Relaxed crystal structures

V2H (P42/mmc), relaxed in r2SCAN:
{"group": "P4_2/mmc", "cell": {"a": 4.939, "c": 4.903}, "sites": [["V", "2e", 0, 0, 0.25], ["V", "2c", 0, 0.5, 0], ["V", "4k", 0.2627, 0.5, 0.5], ["H", "4j", 0.254, 0, 0]]}

V2H (P42), relaxed in r2SCAN:
{"group": "P4_2", "cell": {"a": 4.879, "c": 4.89}, "sites": [["V", "2a", 0, 0, 0.25], ["V", "2c", 0, 0.5, 0], ["V", "4d", 0.2502, 0.5007, 0.5085], ["H", "4d", 0.2118, 0.7106, 0.219]]}

V2H (P42/m), relaxed in r2SCAN:
{"group": "P4_2/m", "cell": {"a": 4.893, "c": 4.954}, "sites": [["V", "2e", 0, 0, 0.25], ["V", "2c", 0, 0.5, 0], ["V", "4j", 0.5105, 0.7452, 0], ["H", "4j", 0.1635, 0.812, 0]]}

V2H (P42/mnm), relaxed in r2SCAN:
{"group": "P4_2/mnm", "cell": {"a": 4.463, "c": 2.89}, "sites": [["V", "4f", 0.2703, 0.2703, 0], ["H", "2a", 0, 0, 0]]}

V2H (P42/nmc), relaxed in r2SCAN:
{"group": "P4_2/nmc", "origin": 2, "cell": {"a": 3.082, "c": 6.14}, "sites": [["V", "4d", 0.25, 0.25, 0.1184], ["H", "2a", 0.75, 0.25, 0.75]]}

V2H (P3221), relaxed in r2SCAN:
{"group": "P3_221", "cell": {"a": 4.33, "c": 5.365}, "sites": [["V", "6c", 0.9865, 0.3201, 0.0793], ["H", "3a", 0.5833, 0, "2/3"]]}

V2H (I41/amd), relaxed in r2SCAN:
{"group": "I4_1/amd", "origin": 1, "cell": {"a": 4.146, "c": 6.626}, "sites": [["V", "8e", 0, 0, 0.2651], ["H", "4a", 0, 0, 0]]}
